Relaxed structures: HfNi on amorphous HfSiO4

The learned potential PET-MAD made the oxide and the electrode by melting and quenching. DFT then relaxed the atoms toward forces of 0.1 eV/Å.

A periodic stack of oxide and electrode (Hf56Ni36O76Si19), relaxed in r2SCAN:
187
Lattice="10.5 0 0 0 10.5 0 0 0 26.6609" pbc="T T T"
O 7.064 6.653 0.265
O 0.615 0.44 0.362
O 6.423 2.269 0.548
Si 9.725 1.325 0.579
O 1.732 8.59 0.562
O 5.455 8.801 0.658
Hf 10.099 7.933 0.954
Hf 5.468 0.582 1.153
Si 6.736 7.918 1.223
O 3.39 6.36 1.339
O 8.23 8.597 1.378
O 10.119 6.102 1.484
O 3.42 0.571 1.624
O 5.342 4.765 1.918
O 9.331 1.315 2.135
Hf 1.748 9.928 2.111
O 8.394 4.201 2.17
O 2.921 3.827 2.291
Si 3.818 5.188 2.337
Hf 6.597 3.426 2.444
O 6.792 10.47 2.421
O 10.377 9.217 2.526
Si 9.466 5.252 2.706
O 6.407 7.381 2.718
O 5.21 1.944 2.785
Hf 3.295 2.095 3.082
Hf 8.584 10.21 3.144
O 2.576 8.697 3.395
O 1.601 0.838 3.626
O 0.114 4.724 3.702
O 8.729 6.359 3.711
O 3.754 5.685 3.873
Si 7.369 7.218 4.009
O 6.492 3.916 4.432
O 7.864 8.671 4.523
Si 2.256 8.354 4.94
O 8.635 0.57 4.968
O 3.304 1.862 5.067
O 6.517 6.48 5.131
O 0.86 7.565 5.089
Si 2.035 0.881 5.251
Hf 0.212 5.674 5.437
Si 3.461 5.822 5.457
Si 6.197 4.966 5.609
O 3.434 7.474 5.688
O 2.473 9.838 5.72
O 2.049 5.19 5.897
O 0.834 1.437 6.112
O 4.677 5.06 6.212
O 9.475 3.919 6.307
Hf 9.425 1.779 6.402
Hf 7.69 9.595 6.513
O 9.288 6.341 6.8
O 7.042 4.778 7.008
Hf 4.251 9.473 7.406
Si 8.699 4.874 7.498
Ni 6.404 0.641 7.877
Ni 6.186 8.034 8.197
O 9.737 2.05 8.386
Ni 9.256 10.409 8.403
Hf 9.517 7.65 8.521
Ni 2 7.811 8.585
Hf 6.045 5.522 9.021
Hf 7.813 2.362 9.372
Hf 0.362 3.24 9.639
Ni 8.731 4.923 9.628
Ni 0.833 5.81 9.644
Hf 1.424 10.211 9.699
Hf 7.162 9.691 9.779
Hf 4.555 0.868 9.873
Hf 4.007 8.193 9.991
Ni 7.518 7.181 10.353
Ni 2.945 3.138 10.455
Ni 3.025 5.844 10.568
Ni 9.727 9.062 10.555
Ni 5.381 3.168 10.83
Ni 1.45 7.939 10.843
Ni 9.255 0.853 10.964
Hf 9.818 6.506 11.433
Ni 5.344 6.633 11.481
Ni 1.032 1.676 11.726
Ni 9.379 3.257 11.669
Hf 7.12 4.684 11.763
Ni 2.949 9.866 11.826
Hf 6.976 1.637 12.241
Hf 1.568 4.267 12.25
Ni 4.122 4.665 12.349
Hf 5.346 9.213 12.427
Hf 3.638 1.863 12.696
Hf 8.347 9.407 12.689
Ni 7.528 6.904 12.829
Hf 0.722 9.662 12.87
Hf 2.674 7.172 12.956
Ni 9.438 1.383 13.316
Ni 5.669 3.316 13.745
Ni 9.922 7.333 13.754
Hf 9.37 4.516 13.993
Hf 5.333 6.322 14.087
Ni 1.113 5.513 14.504
Hf 0.985 2.063 14.6
Hf 6.399 0.126 14.846
Hf 3.172 9.934 14.892
Hf 3.285 4.216 15.021
Ni 4.201 1.806 15.162
Ni 7.202 5.015 15.16
Hf 7.848 7.678 15.173
Ni 8.842 2.504 15.58
Hf 9.365 10.391 15.63
Hf 0.951 7.765 15.749
Ni 3.323 6.828 15.817
Ni 5.221 8.391 15.866
Hf 6.326 2.897 16.227
Ni 0.623 3.88 16.421
Ni 1.244 10.267 16.754
Ni 4.854 0.236 16.935
Hf 9.071 5.506 16.997
Ni 9.322 8.213 17.137
Hf 2.678 1.826 17.162
Hf 5.46 5.813 17.17
Ni 7.63 1.064 17.58
Hf 6.848 9.249 17.591
Hf 9.954 2.11 17.738
Ni 4.267 3.662 17.742
Hf 3.264 8.757 17.673
Hf 2.1 5.363 17.835
Ni 0.869 7.807 18.187
O 7.498 5.877 18.291
Ni 9.8 10.173 18.35
Hf 5.517 1.609 18.994
O 7.072 8.306 19.436
Si 7.018 6.693 19.611
O 5.473 6.19 19.672
O 2.443 5.396 20.057
Hf 4.417 4.588 20.216
O 5.007 0.397 20.515
O 5.923 3.161 20.531
Hf 8.117 9.961 20.477
O 9.758 8.417 20.718
O 0.01 5.911 20.948
O 7.959 6.325 20.869
O 2.608 9.921 21.104
Si 1.435 5.252 21.337
Si 9.373 6.955 21.297
O 7.49 1.151 21.391
Si 3.842 0.363 21.617
Hf 0.702 9.73 21.583
O 1.229 3.719 21.674
Si 6.795 2.62 21.791
O 3.315 1.855 21.975
O 7.4 8.854 22.081
O 0.646 1.078 22.245
O 8.21 3.318 22.164
O 4.248 4.963 22.203
Hf 9.207 1.587 22.628
O 1.831 6.037 22.741
O 9.305 7.243 22.959
Hf 1.845 2.512 23.116
O 5.861 2.483 23.092
O 4.404 10.272 23.077
Si 7.815 8.033 23.354
O 1.085 8.778 23.408
O 6.999 6.718 23.755
O 10.247 2.846 23.992
Hf 3.616 5.312 24.009
O 7.792 1.16 24.212
Hf 0.575 6.776 24.232
O 10.039 0.141 24.432
O 2.566 3.788 24.442
O 2.406 0.872 24.501
Si 3.884 0.128 24.551
O 7.912 8.991 24.685
Hf 6.28 2.468 25.014
O 5.265 4.195 25.042
Si 8.543 10.448 24.987
O 10.139 5.225 25.099
Si 9.573 3.709 25.198
O 7.9 3.895 25.176
O 2.296 6.681 25.218
Hf 6.624 5.666 25.317
O 4.807 6.622 25.27
Hf 1.202 9.767 25.257
O 3.336 9.321 25.36
O 5.001 0.85 25.521
O 10.339 8.126 25.639
O 8.543 0.366 26.547
O 9.832 2.79 26.547
Hf 3.603 7.595 26.5

A periodic stack of oxide and electrode (Hf56Ni36O76Si19), relaxed in r2SCAN:
187
Lattice="10.5 0 0 0 10.5 0 0 0 26.3343" pbc="T T T"
O 8.844 1.015 0.346
O 3.82 5.366 0.347
O 1.373 4.339 0.377
O 1.956 7.657 0.385
O 2.648 0.031 0.453
O 5.281 0.917 0.473
O 3.511 2.746 0.94
O 7.6 8.915 0.912
Si 2.837 4.275 1.003
Hf 5.8 9.549 1.091
Hf 1.305 9.419 1.276
Hf 8.673 7.385 1.481
O 9.716 3.128 1.56
Si 9.549 1.531 1.701
O 9.618 5.535 1.889
O 0.417 0.729 2.04
O 6.048 3.904 1.982
O 7.016 6.446 2.078
Hf 5.132 2.246 2.311
O 4.643 8.723 2.47
O 2.825 4.532 2.6
O 10.063 8.444 2.636
O 6.368 0.575 2.683
Si 6.518 5.162 2.926
O 8.743 1.447 3.132
O 2.405 9.99 3.132
Hf 9.654 4.21 3.399
O 7.781 4.557 3.743
Si 3.701 9.1 3.678
Si 7.535 0.52 3.815
O 1.127 2.934 3.883
O 5.307 5.58 3.935
O 8.022 9.473 3.945
Si 2.021 4.345 3.969
Hf 1.199 0.864 4.102
O 0.793 5.415 4.102
O 4.806 2.316 4.185
Si 9.524 8.855 4.162
O 3.008 7.838 4.422
O 10.414 10.065 4.74
O 4.494 9.971 4.798
O 3.087 4.534 5.147
O 9.459 7.547 5.095
O 7.192 1.19 5.223
Si 4.596 5.178 5.337
O 9.634 4.229 5.544
O 2.356 0.704 5.616
Hf 10.417 6.096 6.05
Si 3.097 7.536 6.027
Si 3.64 10.39 6.132
Hf 5.813 2.25 6.22
O 5.502 4.168 6.16
O 4.337 6.526 6.234
O 1.697 6.902 6.49
O 3.315 8.95 6.82
O 4.477 0.897 7.081
Hf 9.368 3.368 7.364
Ni 0.585 1.532 8.228
Hf 8.548 0.711 8.493
Ni 7.115 2.771 8.528
Ni 10.045 5.451 8.521
Ni 1.232 7.09 8.463
Ni 1.726 9.826 8.766
Hf 3.449 1.213 9.098
Hf 9.524 8.192 9.27
Hf 1.507 3.686 9.441
Hf 7.756 5.159 9.506
Hf 4.874 3.71 9.821
Hf 3.269 6.697 9.889
Ni 9.548 3.334 10.018
Ni 5.612 0.457 10.344
Hf 0.46 0.517 10.499
Ni 5.66 6.115 10.53
Ni 1.23 8.309 10.525
Ni 8.097 9.888 10.508
Ni 5.678 8.516 10.559
Hf 7.526 2.066 11.003
Hf 10.449 5.95 11.026
Ni 7.813 7.326 11.156
Hf 3.377 9.588 11.29
Ni 2.331 2.088 11.38
Hf 2.979 4.494 12.157
Ni 8.726 4.597 12.231
Ni 2.212 6.89 12.187
Hf 4.623 1.776 12.407
Hf 6.228 4.501 12.41
Hf 9.979 8.744 12.366
Ni 9.19 0.665 12.46
Hf 10.433 2.908 12.586
Hf 6.729 9.777 12.616
Hf 4.826 7.198 12.727
Ni 7.077 2.184 13.48
Hf 8.043 6.806 13.609
Ni 3.981 9.952 13.714
Hf 1.55 0.742 13.873
Hf 0.567 5.557 14.095
Hf 2.205 8.28 14.12
Ni 2.102 3.283 14.299
Ni 3.244 5.893 14.531
Ni 5.983 0.241 14.799
Ni 5.983 5.954 14.82
Hf 8.749 0.782 14.904
Hf 4.651 3.779 14.871
Ni 3.938 1.397 15.042
Hf 8.122 4.01 15.016
Ni 7.547 8.883 15.005
Hf 10.12 8.458 15.391
Hf 4.934 8.536 15.619
Ni 10.444 2.942 15.662
Ni 6.267 2.126 15.984
Ni 2.071 9.822 16.101
Ni 9.981 5.788 16.384
Ni 2.272 1.976 16.462
Ni 1.87 7.094 16.461
Hf 1.841 4.493 16.762
Hf 7.556 6.945 16.843
Ni 8.408 2.034 17.007
Ni 4.162 0.179 17.101
Ni 6.491 4.334 17.131
Hf 4.553 5.943 17.073
Ni 8.898 9.457 17.174
Hf 6.638 10.433 17.329
Hf 0.248 0.813 17.36
Hf 4.505 2.727 17.785
Hf 8.874 4.214 17.975
Ni 5.495 8.169 18.091
Hf 10.465 7.532 18.204
Hf 2.944 8.656 18.212
Ni 3.176 6.096 19.003
O 0.553 1.039 19.344
O 1.202 8.772 19.424
O 4.826 3.113 19.924
O 8.064 5.054 19.926
Hf 5.903 4.968 20.02
O 10.456 4.294 20.205
O 9.972 6.959 20.281
O 2.242 2.899 20.471
Si 9.388 5.502 20.701
Si 0.236 0.545 20.784
O 4.237 5.909 20.775
Si 3.757 2.546 21.017
O 9.628 9.852 21.005
Si 0.816 3.249 21.086
O 3.919 0.969 21.301
Hf 0.817 8.264 21.314
O 2.819 8.505 21.524
O 10.385 1.965 21.609
O 1.354 10.477 21.854
O 6.484 4.837 22.083
O 1.452 6.345 22.086
O 9.475 5.439 22.33
Hf 3.531 6.815 22.347
O 7.13 0.411 22.432
O 3.93 3.398 22.359
O 1.009 3.844 22.634
Hf 3.42 10.143 22.637
O 7.49 7.945 22.698
Hf 8.629 9.569 22.721
Si 0.476 5.369 22.981
O 4.847 8.467 22.966
O 10.3 8.374 23.189
Hf 0.96 1.716 23.677
Si 6.262 8.141 23.738
Si 6.475 0.565 23.893
Si 3.8 3.841 23.897
O 3.502 5.449 23.9
O 9.587 0.493 23.991
O 4.863 0.704 23.99
Hf 6.696 4.867 24.023
O 2.332 0.378 24.181
O 2.474 7.807 24.159
O 0.502 5.655 24.533
O 5.987 6.726 24.5
O 6.83 9.528 24.511
O 2.68 2.855 24.583
O 5.233 3.643 24.62
O 7.366 1.674 24.701
O 10.073 2.692 25.019
Hf 0.554 7.817 25.039
Si 8.938 1.505 25.136
O 8.246 4.575 25.166
Hf 3.633 1.282 25.733
Hf 3.61 7.06 25.69
O 4.782 8.549 26.047
O 9.553 6.847 26.102
O 0.087 9.389 26.097
Hf 9.946 4.711 26.293

A periodic stack of oxide and electrode (Hf56Ni36O76Si19), relaxed in r2SCAN:
187
Lattice="10.5 0 0 0 10.5 0 0 0 25.8524" pbc="T T T"
O 5.64 9.732 0.12
O 3.401 5.572 0.33
Hf 1.068 2.555 0.43
O 9.675 2.078 0.521
Hf 10.075 6.102 0.653
Si 1.898 8.77 0.673
O 1.11 7.405 0.965
O 8.109 9.821 1.002
O 5.52 7.21 1.214
O 3.448 8.791 1.25
Si 5.076 8.775 1.293
O 1.181 10.04 1.454
O 8.717 7.059 1.612
Hf 4.36 5.827 1.932
O 7.481 2.928 2.002
O 0.038 4.652 2.039
O 2.132 2.539 2.106
O 4.637 3.654 2.356
O 5.876 9.239 2.635
Hf 8.143 8.635 2.654
Si 6.242 3.545 2.847
O 4.364 1.181 2.879
Si 3.472 2.499 2.913
Si 0.543 10.201 2.971
O 10.281 1.129 3.166
O 6.35 5.156 3.188
O 9.96 9.058 3.264
O 3.178 6.422 3.35
Si 10.368 4.935 3.604
Hf 8.549 1.827 3.699
O 7.619 0.139 3.797
O 8.789 4.881 4
O 0.59 6.314 4.05
O 1.768 10.167 4.048
Hf 5.561 0.197 4.066
O 6.375 2.641 4.172
O 7.542 7.341 4.172
Si 7.453 5.778 4.348
O 3.111 2.894 4.46
O 0.549 3.723 4.466
Si 2.114 6.532 4.576
O 4.245 9.406 4.693
Si 2.713 9.455 5.146
Si 1.944 3.707 5.284
O 2.192 7.926 5.374
O 2.427 5.244 5.551
O 8.471 2.094 5.656
O 6.989 5.227 5.82
O 5.504 1.036 6.044
Hf 6.598 3.127 6.309
O 2.712 10.334 6.541
O 1.823 2.913 6.685
O 4.628 3.547 6.673
Hf 3.645 1.77 7.077
Hf 8.943 1.543 7.647
Hf 6.323 0.108 7.76
Hf 7.351 5.938 7.954
Hf 4.017 4.85 8.238
Ni 4.661 7.285 8.272
Ni 8.786 3.807 8.422
Hf 3.113 9.406 8.44
Hf 0.9 3.27 8.616
Hf 10.063 8.433 8.624
Ni 1.932 6.917 8.692
Ni 10.019 5.856 8.768
Ni 0.331 0.402 9.06
Ni 4.658 0.756 9.325
Hf 6.435 2.992 9.327
Ni 8.316 10.143 9.384
Ni 3.451 2.746 9.466
Hf 6.116 8.472 9.895
Ni 5.866 5.645 9.992
Ni 1.989 4.828 10.169
Ni 8.368 7.341 10.204
Ni 1.508 9.013 10.304
Hf 3.504 7.075 10.599
Hf 9.598 1.801 10.718
Hf 2.115 1.074 10.834
Hf 8.53 4.796 10.766
Hf 0.467 6.751 11.024
Ni 4.018 9.682 11.084
Hf 6.839 0.683 11.273
Ni 4.667 1.735 11.548
Hf 4.077 4.162 11.528
Hf 9.758 9.383 11.779
Ni 6.563 3.687 11.874
Ni 7.355 8.783 12.101
Hf 0.6 3.946 12.4
Hf 6.097 6.473 12.383
Ni 8.867 6.715 12.538
Ni 2.321 5.827 12.577
Ni 8.566 2.609 12.831
Hf 2.214 8.935 12.909
Ni 3.23 0.881 13.171
Hf 5.249 9.65 13.486
Hf 0.648 1.17 13.623
Ni 5.305 4.588 13.927
Hf 6.016 2.225 14.008
Hf 8.28 0.462 14.208
Hf 8.085 4.788 14.185
Hf 3.122 3.175 14.407
Hf 0.282 6.887 14.377
Ni 0.031 9.399 14.522
Hf 7.841 7.983 14.562
Hf 3.464 6.384 14.695
Ni 9.934 3.081 14.849
Ni 1.203 4.71 14.861
Ni 6.006 6.475 15.201
Ni 2.25 8.436 15.515
Hf 2.919 0.259 15.699
Ni 4.719 8.662 15.716
Ni 10.216 0.835 16.14
Ni 1.377 2.453 16.133
Hf 6.072 0.177 16.37
Ni 4.408 2.204 16.407
Hf 8.118 2.523 16.447
Ni 9.304 7.161 16.475
Ni 8.435 9.601 16.453
Ni 2.845 4.538 16.641
Hf 5.412 4.529 16.705
Ni 1.452 6.541 16.842
Ni 7.827 5.252 16.896
Ni 3.992 6.711 17.031
Hf 0.367 9.009 17.113
Hf 10.487 4.586 17.192
Hf 6.585 7.635 17.334
Hf 2.529 2.76 18.237
O 0.964 3.933 18.963
Si 0.786 6.731 18.95
O 0.417 8.379 19.244
Hf 7.952 5.56 19.325
O 7.283 7.549 19.43
O 9.934 5.892 19.536
O 6.104 9.932 19.6
O 3.37 0.09 19.851
O 8.816 9.68 19.947
O 1.798 6.378 20.24
O 4.327 8.123 20.198
Si 7.37 9.016 20.163
O 2.17 2.331 20.328
O 6.616 4.554 20.314
Si 4.635 9.684 20.335
O 0.754 0.111 20.361
Si 10.306 9.31 20.473
Si 2.172 0.78 20.713
Hf 1.2 4.366 20.948
O 3.373 4.695 21.077
O 9.721 3.606 21.514
Hf 3.434 6.852 21.451
O 8.068 1.244 21.722
Hf 5.221 4.246 21.676
O 7.103 8.896 21.765
O 10.291 8.578 21.892
O 4.832 10.188 21.882
O 5.737 2.38 22.019
O 5.231 6.24 22.18
O 2.514 8.572 22.245
Si 9.152 2.272 22.266
O 0.311 5.771 22.306
O 2.382 0.763 22.366
Hf 6.404 0.758 22.709
O 10.427 1.377 22.671
O 1.714 3.346 22.907
O 7.775 5.948 22.922
Hf 6.586 7.551 23.139
Si 1.375 1.788 23.232
Hf 0.882 7.536 23.203
O 2.569 6.305 23.331
Hf 9.327 5.025 23.501
O 8.566 3.021 23.633
Hf 3.516 9.716 23.613
O 4.503 3.892 23.706
O 4.843 8.358 23.788
O 4.617 1.069 24.1
Hf 2.742 4.706 24.527
O 10.117 6.739 24.542
O 7.514 8.569 24.549
O 7.388 0.712 24.611
O 1.459 1.32 24.749
Si 4.634 2.582 24.764
O 1.993 8.948 24.87
O 0.909 4.323 25.334
O 8.693 4.716 25.524
Si 7.236 9.835 25.518
O 3.257 2.904 25.559
O 5.985 2.856 25.587
Hf 8.021 2.815 25.652

A periodic stack of oxide and electrode (Hf56Ni36O76Si19), relaxed in r2SCAN:
187
Lattice="10.5 0 0 0 10.5 0 0 0 26.1297" pbc="T T T"
O 9.066 1.92 0.001
Si 0.182 2.057 0.015
O 0.86 0.555 0.084
O 9.417 6.606 0.107
Hf 4.521 1.952 0.23
O 6.428 2.141 0.535
O 3.808 10.412 0.53
O 7.023 7.42 0.717
O 1.714 5.264 0.785
Si 7.91 2.644 0.901
O 8.093 4.226 0.889
Hf 0.619 6.918 0.907
O 10.037 8.926 0.919
Si 0.653 10.018 1.32
O 0.684 2.781 1.396
O 1.957 8.986 1.537
O 3.96 5.724 1.779
Hf 8.193 6.001 1.781
O 3.631 2.186 1.946
Hf 2.665 3.865 1.964
Si 3.466 9.656 1.973
O 4.668 8.675 2.303
O 8.321 2.05 2.403
O 10.134 6.138 2.534
O 0.32 0.296 2.67
O 7.089 10.159 3.132
O 7.865 7.592 3.23
Hf 10.37 2.389 3.309
O 3.106 10.473 3.334
O 7.429 4.996 3.404
Si 3.851 5.973 3.434
O 1.317 3.958 3.514
Si 7.675 1.051 3.629
O 2.317 6.554 3.695
O 3.715 4.362 3.806
Hf 5.978 8.561 3.835
O 5.049 6.757 4.12
O 9.126 0.972 4.4
O 6.572 1.92 4.366
O 9.582 3.901 4.406
Hf 0.635 5.684 4.385
O 10.222 8.317 4.418
Si 8.727 7.709 4.598
O 1.147 1.737 4.698
Si 8.238 4.741 4.742
Hf 0.341 10.249 4.826
Si 3.56 0.019 4.937
O 9.102 6.163 5.12
O 4.87 9.611 5.085
Hf 2.541 3.21 5.28
O 3.837 1.569 5.426
O 7.688 8.301 5.672
O 2.203 9.939 5.702
O 1.404 4.849 6.047
Hf 5.965 2.722 6.07
O 7.494 4.191 6.051
O 4.312 3.9 6.398
O 10.036 10.19 6.576
O 7.776 1.629 7.01
Si 9.148 0.685 7.707
Hf 8.189 7.787 7.79
Hf 4.713 5.513 7.915
Hf 1.626 10.099 7.932
Hf 3.691 2.271 8.015
Ni 3.646 8.28 8.014
Hf 8.361 3.621 8.078
Hf 1.135 4.407 8.134
Ni 0.47 1.988 8.164
Hf 6.407 0.941 8.546
Ni 9.473 5.823 8.982
Ni 6.897 6.043 9.118
Ni 3.981 0.123 9.185
Ni 6.016 3.635 9.151
Ni 8.136 9.745 9.273
Ni 0.018 8.384 9.524
Ni 3.434 4.312 9.572
Hf 5.48 8.438 9.607
Hf 2.321 7.003 9.718
Ni 2.096 2.014 9.95
Hf 10.23 0.505 10.208
Ni 10.163 3.401 10.172
Ni 7.885 2.069 10.346
Ni 2.187 9.563 10.338
Hf 8.33 7.508 10.819
Ni 0.228 5.997 10.886
Hf 4.891 2.278 10.985
Hf 7.941 4.417 11.114
Hf 5.107 5.719 11.165
Hf 1.885 4.024 11.487
Ni 4.52 10.207 11.477
Ni 3.636 7.883 11.621
Hf 7.097 10.496 11.664
Hf 2.308 0.934 12.2
Hf 0.753 8.4 12.21
Ni 5.92 8.157 12.296
Hf 9.878 2.36 12.586
Ni 9.823 10.403 12.704
Ni 7.051 2.53 12.779
Ni 8.351 8.597 12.988
Hf 10.159 5.545 13.291
Hf 2.681 6.211 13.4
Ni 5.356 0.883 13.503
Hf 7.158 6.28 13.607
Hf 4.837 3.786 13.825
Hf 3.74 9.215 13.817
Ni 4.915 6.808 14.516
Ni 6.515 8.848 14.55
Hf 8 0.619 14.592
Hf 1.735 3.288 14.555
Hf 0.932 0.271 14.696
Hf 8.136 3.673 14.813
Ni 3.508 1.433 14.888
Ni 1.309 7.687 15.049
Hf 9.347 8.176 15.138
Ni 5.978 2.288 15.532
Ni 3.372 5.088 15.663
Ni 10.09 2.585 15.779
Ni 5.983 4.898 15.82
Ni 8.507 5.884 15.903
Hf 0.558 5.512 16.241
Hf 5.406 10.365 16.185
Hf 3.486 7.525 16.429
Ni 3.026 10.065 16.42
Hf 6.547 7.372 16.665
Ni 7.782 9.641 16.685
Ni 9.803 0.445 16.789
Ni 1.747 1.594 16.788
Hf 3.945 3.033 16.991
Hf 0.974 9.12 17.213
Hf 7.683 1.942 17.378
Ni 8.905 4.111 17.41
Ni 4.885 8.808 18.079
Hf 0.19 2.446 18.502
Si 9.402 10.255 18.775
O 10.277 8.701 18.912
O 4.468 3.176 19.12
O 6.452 1.409 19.396
O 8.068 9.828 19.634
O 10.348 0.686 19.91
O 1.017 3.628 20.013
Si 5.683 2.709 20.135
O 0.367 6.373 20.157
Si 6.823 0.061 20.3
Si 0.391 7.957 20.269
O 5.498 9.582 20.388
O 6.933 3.665 20.54
O 1.76 8.749 20.57
Hf 2.941 3.023 20.778
O 2.46 1.133 21.054
O 3.436 4.95 21.314
O 9.932 8.594 21.448
Hf 1.017 10.465 21.384
O 4.84 2.36 21.46
Hf 0.353 4.929 21.549
O 4.52 7.353 21.604
Si 5.546 8.584 21.694
O 7.202 0.536 21.789
O 7.06 8.087 21.777
O 8.871 5.676 22.092
Si 4.371 5.852 22.231
Hf 7.455 4.14 22.359
O 1.635 3.432 22.508
O 9.657 3.41 22.555
O 5.81 5.255 22.643
Hf 8.707 7.581 22.656
O 0.957 6.439 22.865
O 0.358 0.996 22.98
O 5.218 9.498 23.039
Si 0.416 2.578 23.219
O 2.47 8.774 23.51
Hf 6.522 0.857 23.605
O 7.089 2.718 23.662
O 3.455 6.183 23.65
Si 2.073 7.193 23.719
O 9.657 8.503 24.149
O 7.306 7.357 24.387
O 4.636 0.982 24.519
Hf 3.962 9.539 24.612
O 0.633 2.837 24.824
O 7.425 10.201 24.936
O 1.951 7.125 25.357
O 4.799 7.929 25.412
Si 6.174 7.007 25.501
O 5.567 5.539 25.588
Hf 8.498 8.665 25.631
Hf 3.576 5.686 25.847
O 3.569 3.69 25.971

A periodic stack of oxide and electrode (Hf56Ni36O76Si19), relaxed in r2SCAN:
187
Lattice="10.5 0 0 0 10.5 0 0 0 26.6681" pbc="T T T"
O 4.36 8.438 0.309
O 9.754 2.439 0.38
O 9.398 10.306 1.212
Si 5.9 3.612 1.33
O 3.359 5.838 1.397
O 7.958 7.474 1.475
O 6.716 4.977 1.601
Si 1.786 9.853 1.611
Hf 1.21 6.409 1.734
O 1.149 8.381 1.814
Si 4.589 8.946 1.893
O 6.675 2.343 1.956
O 4.436 3.545 2.073
O 9.982 5.527 2.09
O 6.043 9.594 2.12
O 3.337 9.956 2.083
Hf 9.93 1.679 2.167
O 1.121 0.624 2.409
Hf 8.003 9.387 2.368
Si 3.383 4.641 2.529
O 1.8 4.323 2.559
O 4.37 7.672 2.829
Hf 8.066 5.774 2.968
O 8.322 0.948 3.242
Si 7.394 2.319 3.419
O 8.43 3.6 3.381
O 1.27 6.56 3.802
O 8.882 8.506 3.829
O 0.278 2.439 3.954
Hf 0.327 4.569 4.1
O 3.843 5.074 4.083
O 6.689 6.505 4.181
O 1.08 9.467 4.422
O 6.369 2.178 4.627
O 9.424 5.889 4.628
Hf 4.883 7.005 4.574
Hf 1.401 0.859 4.712
O 3.272 1.372 4.756
Hf 10.499 7.864 4.759
O 4.614 8.754 5.383
O 1.694 4.511 5.556
Si 3.266 4.762 5.71
Hf 4.838 1.82 5.821
O 3.953 6.124 6.292
O 4.013 3.52 6.428
O 0.788 0.647 6.659
O 10.435 8.458 6.704
Si 4.088 9.274 6.821
O 4.618 0.295 7.014
O 2.474 9.162 6.974
Si 0.948 9.619 7.527
O 4.875 8.416 7.951
Hf 4.939 6.296 8.374
Hf 9.038 8.183 8.42
Hf 0.202 1.713 8.576
Ni 8.427 0.235 8.718
Ni 6.792 4.373 8.736
Ni 8.881 5.526 8.656
Hf 4.466 3.186 9.044
Ni 8.756 3.067 9.173
Ni 6.689 1.879 9.435
Hf 6.042 9.568 9.48
Ni 0.202 9.755 9.596
Ni 7.048 7.013 9.653
Hf 0.535 4.801 9.799
Ni 2.06 2.808 9.927
Ni 3.121 5.238 9.962
Hf 2.526 0.28 10.081
Hf 2.066 7.635 10.374
Ni 9.989 7.208 10.454
Ni 4.756 1.179 10.647
Ni 4.585 7.31 10.558
Ni 5.654 5.09 10.654
Ni 8.309 8.965 10.856
Hf 8.707 0.998 11.034
Hf 8.265 5.236 11.052
Ni 0.779 1.251 11.386
Ni 3.772 3.329 11.493
Ni 4.132 9.424 11.47
Ni 9.833 3.247 11.587
Ni 6.433 0.115 11.953
Hf 6.168 2.895 12.092
Ni 1.211 6.352 12.249
Hf 6.418 7.857 12.188
Hf 0.115 9.187 12.303
Hf 4.002 5.698 12.409
Hf 1.56 3.803 12.751
Ni 8.968 7.216 12.837
Hf 3.462 1.037 13.027
Ni 6.612 5.368 13.14
Ni 8.11 1.894 13.467
Hf 2.882 8.351 13.572
Ni 5.203 9.53 13.76
Hf 0.139 1.349 13.882
Ni 4.206 3.376 13.869
Hf 9.011 4.221 13.863
Hf 7.784 9.962 14.124
Ni 5.883 1.38 14.35
Ni 5.167 7.068 14.564
Hf 0.423 6.561 14.666
Ni 2.248 2.366 15.042
Hf 7.709 6.869 15.007
Hf 3.304 5.39 15.229
Ni 2.292 10.344 15.188
Hf 6.224 3.923 15.36
Hf 10.366 9.342 15.506
Hf 0.689 3.893 16.039
Hf 4.595 9.074 16.126
Ni 2.109 7.964 16.178
Hf 4.231 1.647 16.267
Hf 8.503 1.809 16.263
Ni 0.647 1.176 16.587
Ni 6.358 0.519 16.927
Ni 10.157 7.166 16.888
Hf 8.668 4.926 17.128
Ni 3.696 4.22 17.34
Hf 7.533 8.746 17.266
Hf 5.429 6.367 17.414
Hf 1.991 6.145 17.948
Hf 1.905 9.874 17.895
Ni 10.198 2.802 18.038
Hf 5.801 3.401 18.338
Hf 2.315 2.46 18.406
Ni 3.94 8.143 18.407
O 8.671 8.137 18.949
Hf 4.911 0.02 18.954
O 8.683 5.098 19.352
O 5.857 5.236 19.537
O 0.449 9.688 19.483
Hf 7.359 6.615 19.735
Si 9.739 8.762 19.988
Hf 0.223 1.188 20.22
O 9.363 2.659 20.416
Hf 4.04 5.838 20.379
O 1.995 6.243 20.357
O 1.828 2.522 20.459
Si 9.164 4.226 20.656
O 8.849 9.904 20.817
O 6.07 10.301 20.817
O 10.219 7.528 20.899
O 3.906 3.981 21.108
O 10.477 4.909 21.308
O 7.21 7.89 21.28
Si 0.724 6.336 21.369
Si 7.352 9.469 21.369
Si 3.035 2.712 21.533
O 3.92 1.349 21.552
O 7.941 4.552 21.703
O 0.749 0.665 22.096
O 6.657 2.31 22.086
O 4.615 6.469 22.237
Hf 5.469 0.909 22.659
Si 7.204 3.631 22.833
O 1.036 6.663 22.928
O 7.32 10 22.94
O 2.403 2.981 23.008
O 5.984 4.521 23.423
Si 1.026 0.422 23.625
Si 4.878 5.67 23.605
O 8.267 3.19 23.97
O 2.587 0.349 24.07
O 0.419 9.442 24.149
O 5.052 2.022 24.231
O 3.342 5.201 24.2
Si 2.405 3.846 24.355
O 5.392 9.832 24.434
Si 6.994 9.453 24.47
O 0.096 1.315 24.688
O 0.886 4.202 24.714
Hf 0.97 7.518 24.669
O 7.328 7.913 24.748
O 2.874 8.082 24.867
O 5.253 6.405 25.024
Hf 9.683 3.427 25.296
O 7.992 10.308 25.426
Hf 3.579 9.986 25.518
O 3.091 3.105 25.624
Si 4.551 2.365 25.712
O 8.964 5.222 25.81
O 9.842 8.072 25.936
Hf 9.92 10.243 25.9
Hf 3.668 6.682 26.149
Hf 8.224 6.942 26.217
O 1.587 6.437 26.311
O 5.608 3.382 26.427
O 4.33 0.997 26.532
O 1.64 10.103 26.653
